Relaxed structures from a DFT study of V on Cu's site at the coherent twin boundary on (111) in Cu (Fm-3m)

They can include metastable forms and reference structures, such as a clean host or a free molecule. Learned potentials proposed many of the starting structures, and made any amorphous part.

A guest at one site (Cu191V, net moment 2.6 μB), relaxed in r2SCAN:
192
Lattice="7.5852 -4.3793 0 0 8.7586 0 0 0 33.0426" pbc="T T T"
Cu 5.066 -2.925 2.06
Cu 1.28 -0.739 2.09
Cu 3.801 -0.736 2.067
Cu 6.322 -0.72 2.067
Cu 0 1.478 2.09
Cu 2.519 1.454 2.06
Cu 5.047 1.456 2.067
Cu 3.784 3.643 2.067
Cu 6.305 3.64 2.09
Cu 1.263 3.66 2.067
Cu 2.538 5.835 2.067
Cu 0 5.85 2.06
Cu 6.321 -3.65 4.14
Cu 2.539 -1.466 4.143
Cu 5.061 -1.462 4.13
Cu 1.264 0.73 4.14
Cu 3.789 0.728 4.13
Cu 6.321 0.734 4.13
Cu 0 2.932 4.143
Cu 2.525 2.918 4.13
Cu 5.046 2.913 4.143
Cu 1.264 5.113 4.13
Cu 3.796 5.107 4.13
Cu 0 7.299 4.14
Cu 3.797 -2.192 6.2
Cu 6.321 -2.189 6.195
Cu 0 0 6.201
Cu 2.529 -0.001 6.195
Cu 5.057 0 6.194
Cu 1.264 2.19 6.195
Cu 3.788 2.187 6.2
Cu 6.32 2.19 6.195
Cu 0 4.385 6.2
Cu 2.528 4.379 6.194
Cu 5.056 4.378 6.195
Cu 1.265 6.569 6.195
Cu 5.059 -2.921 8.265
Cu 1.265 -0.73 8.264
Cu 3.792 -0.73 8.263
Cu 6.321 -0.73 8.263
Cu 0 1.461 8.264
Cu 2.526 1.459 8.265
Cu 5.057 1.46 8.263
Cu 1.264 3.649 8.263
Cu 3.793 3.65 8.263
Cu 6.32 3.649 8.264
Cu 0 5.841 8.265
Cu 2.528 5.839 8.263
Cu 3.793 -2.19 10.33
Cu 6.322 -2.19 10.332
Cu 0 0 10.329
Cu 2.528 -0.001 10.332
Cu 5.057 0 10.328
Cu 1.263 2.19 10.332
Cu 3.792 2.19 10.33
Cu 6.321 2.19 10.332
Cu 0 4.379 10.33
Cu 2.528 4.379 10.328
Cu 5.057 4.379 10.332
Cu 1.265 6.57 10.332
Cu 6.321 -3.65 12.391
Cu 2.529 -1.46 12.393
Cu 5.057 -1.459 12.391
Cu 1.264 0.73 12.391
Cu 3.793 0.729 12.391
Cu 6.32 0.73 12.391
Cu 0 2.92 12.393
Cu 2.528 2.92 12.391
Cu 5.056 2.919 12.393
Cu 1.265 5.109 12.391
Cu 3.792 5.109 12.391
Cu 0 7.299 12.391
Cu 5.057 -2.92 14.453
Cu 1.265 -0.73 14.454
Cu 3.793 -0.73 14.454
Cu 6.32 -0.729 14.454
Cu 0 1.46 14.454
Cu 2.528 1.46 14.453
Cu 5.057 1.459 14.454
Cu 1.265 3.65 14.454
Cu 3.792 3.65 14.454
Cu 6.321 3.649 14.454
Cu 0 5.84 14.453
Cu 2.529 5.838 14.454
Cu 3.793 -2.19 16.516
Cu 6.321 -2.189 16.516
Cu 0 0 16.516
Cu 2.529 0 16.516
Cu 5.057 0 16.516
Cu 1.264 2.19 16.516
Cu 3.793 2.19 16.516
Cu 6.321 2.189 16.516
Cu 0 4.379 16.516
Cu 2.528 4.379 16.516
Cu 5.057 4.379 16.516
Cu 1.264 6.569 16.516
Cu 6.321 -3.649 18.577
Cu 2.528 -1.46 18.578
Cu 5.057 -1.459 18.578
Cu 1.265 0.73 18.577
Cu 3.793 0.73 18.578
Cu 6.32 0.729 18.578
Cu 0 2.919 18.578
Cu 2.529 2.92 18.578
Cu 5.057 2.92 18.578
Cu 1.265 5.109 18.578
Cu 3.792 5.109 18.578
Cu 0 7.298 18.577
Cu 5.056 -2.919 20.638
Cu 1.264 -0.73 20.64
Cu 3.793 -0.729 20.64
Cu 6.32 -0.73 20.64
Cu 0 1.459 20.64
Cu 2.529 1.46 20.638
Cu 5.057 1.459 20.64
Cu 1.265 3.649 20.64
Cu 6.321 3.65 20.64
Cu 3.792 3.65 20.64
Cu 0 5.839 20.638
Cu 2.528 5.839 20.64
Cu 3.792 -2.19 22.701
Cu 6.321 -2.19 22.7
Cu 0 0 22.703
Cu 2.528 0.001 22.7
Cu 5.057 0 22.703
Cu 1.265 2.189 22.7
Cu 3.793 2.19 22.701
Cu 6.322 2.19 22.7
Cu 0 4.379 22.701
Cu 2.528 4.379 22.703
Cu 5.057 4.38 22.7
Cu 1.263 6.569 22.7
Cu 6.32 -3.649 24.768
Cu 2.526 -1.459 24.766
Cu 5.057 -1.46 24.769
Cu 1.265 0.73 24.768
Cu 3.792 0.73 24.769
Cu 6.321 0.73 24.769
Cu 0 2.917 24.766
Cu 2.528 2.919 24.769
Cu 5.059 2.921 24.766
Cu 1.264 5.11 24.769
Cu 3.793 5.109 24.769
Cu 0 7.298 24.768
Cu 3.788 -2.187 26.831
Cu 6.32 -2.19 26.836
Cu 0 0 26.83
Cu 2.529 0.001 26.836
Cu 5.057 0 26.838
Cu 1.265 2.19 26.836
Cu 3.797 2.192 26.831
Cu 6.321 2.189 26.836
Cu 0 4.374 26.831
Cu 2.528 4.379 26.838
Cu 5.056 4.38 26.836
Cu 1.264 6.568 26.836
Cu 5.046 -2.913 28.888
Cu 1.264 -0.73 28.892
Cu 3.789 -0.728 28.902
Cu 6.321 -0.734 28.902
Cu 0 1.459 28.892
Cu 2.539 1.466 28.888
Cu 5.061 1.462 28.902
Cu 1.264 3.645 28.902
Cu 6.321 3.65 28.892
Cu 3.796 3.652 28.902
Cu 0 5.827 28.888
Cu 2.525 5.841 28.902
Cu 6.305 -3.64 30.941
Cu 1.28 0.739 30.941
Cu 0 7.28 30.941
Cu 2.519 -1.454 30.972
Cu 5.047 -1.456 30.965
Cu 3.801 0.736 30.965
Cu 6.322 0.72 30.965
Cu 0 2.909 30.972
Cu 2.538 2.923 30.965
Cu 5.066 2.925 30.972
Cu 1.263 5.099 30.965
Cu 3.784 5.116 30.965
Cu 3.793 -2.19 33.037
Cu 6.307 -2.165 33.037
V 0 0 33.037
Cu 2.557 0 33.037
Cu 5.057 0 33.037
Cu 1.279 2.215 33.037
Cu 3.793 2.19 33.037
Cu 6.307 2.165 33.037
Cu 0 4.379 33.037
Cu 2.528 4.379 33.037
Cu 5.028 4.379 33.037
Cu 1.279 6.544 33.037
